Relaxed crystal structures

Ta2Co (I4/mcm), relaxed in PBE:
{"group": "I4/mcm", "cell": {"a": 6.127, "c": 4.979}, "sites": [["Ta", "8h", 0.1611, 0.6611, 0], ["Co", "4a", 0, 0, 0.25]]}

Ta3Co (Pm-3n), relaxed in PBE:
{"group": "Pm-3n", "cell": {"a": 5.081}, "sites": [["Ta", "6c", 0.25, 0, 0.5], ["Co", "2a", 0, 0, 0]]}

Ta3Co (I-42m), relaxed in PBE:
{"group": "I-42m", "cell": {"a": 10.144, "c": 5.113}, "sites": [["Ta", "8f", 0.355, 0, 0], ["Ta", "8i", 0.0941, 0.0941, 0.2319], ["Ta", "8i", 0.2007, 0.2007, 0.7481], ["Co", "8g", 0.2987, 0, 0.5]]}

Ta3Si (I-4), no spin, relaxed in PBE:
{"group": "I-4", "cell": {"a": 10.304, "c": 5.137}, "sites": [["Ta", "8g", 0.084, 0.1007, 0.2349], ["Ta", "8g", 0.3576, 0.0187, 0.9901], ["Ta", "8g", 0.1865, 0.2159, 0.753], ["Si", "8g", 0.2918, 0.0308, 0.4843]]}

Ta3Co (Fm-3m), relaxed in PBE:
{"group": "Fm-3m", "cell": {"a": 6.381}, "sites": [["Ta", "8c", 0.25, 0.25, 0.25], ["Ta", "4b", 0.5, 0.5, 0.5], ["Co", "4a", 0, 0, 0]]}

Ta3Co (Pnma), relaxed in PBE:
{"group": "Pnma", "cell": {"a": 5.685, "b": 8.601, "c": 5.449}, "sites": [["Ta", "4c", 0.0448, 0.25, 0.3409], ["Ta", "8d", 0.2077, 0.0494, 0.8757], ["Co", "4c", 0.9001, 0.25, 0.8832]]}

Ta2Co (Pnma), relaxed in PBE:
{"group": "Pnma", "cell": {"a": 5.305, "b": 4.439, "c": 7.987}, "sites": [["Ta", "4c", 0.0693, 0.25, 0.6663], ["Ta", "4c", 0.1342, 0.25, 0.0472], ["Co", "4c", 0.1863, 0.25, 0.3518]]}

Ta4Co3 (I-43d), relaxed in PBE:
{"group": "I-43d", "cell": {"a": 7.553}, "sites": [["Ta", "16c", 0.063, 0.063, 0.063], ["Co", "12a", 0.375, 0, 0.25]]}

Ta4Co (P213), relaxed in PBE:
{"group": "P2_13", "cell": {"a": 6.966}, "sites": [["Ta", "4a", 0.0671, 0.0671, 0.0671], ["Ta", "12b", 0.13, 0.2022, 0.4598], ["Co", "4a", 0.6838, 0.6838, 0.6838]]}

Ta3Co (I4/mcm), relaxed in PBE:
{"group": "I4/mcm", "cell": {"a": 10.022, "c": 5.326}, "sites": [["Ta", "4a", 0, 0, 0.25], ["Ta", "4b", 0, 0.5, 0.25], ["Ta", "16k", 0.0831, 0.2278, 0], ["Co", "8h", 0.1613, 0.6613, 0]]}

Ta5Co3 (I4/mcm), relaxed in PBE:
{"group": "I4/mcm", "cell": {"a": 9.878, "c": 5.032}, "sites": [["Co", "4a", 0, 0, 0.25], ["Ta", "4b", 0, 0.5, 0.25], ["Ta", "16k", 0.079, 0.214, 0], ["Co", "8h", 0.1695, 0.6695, 0]]}
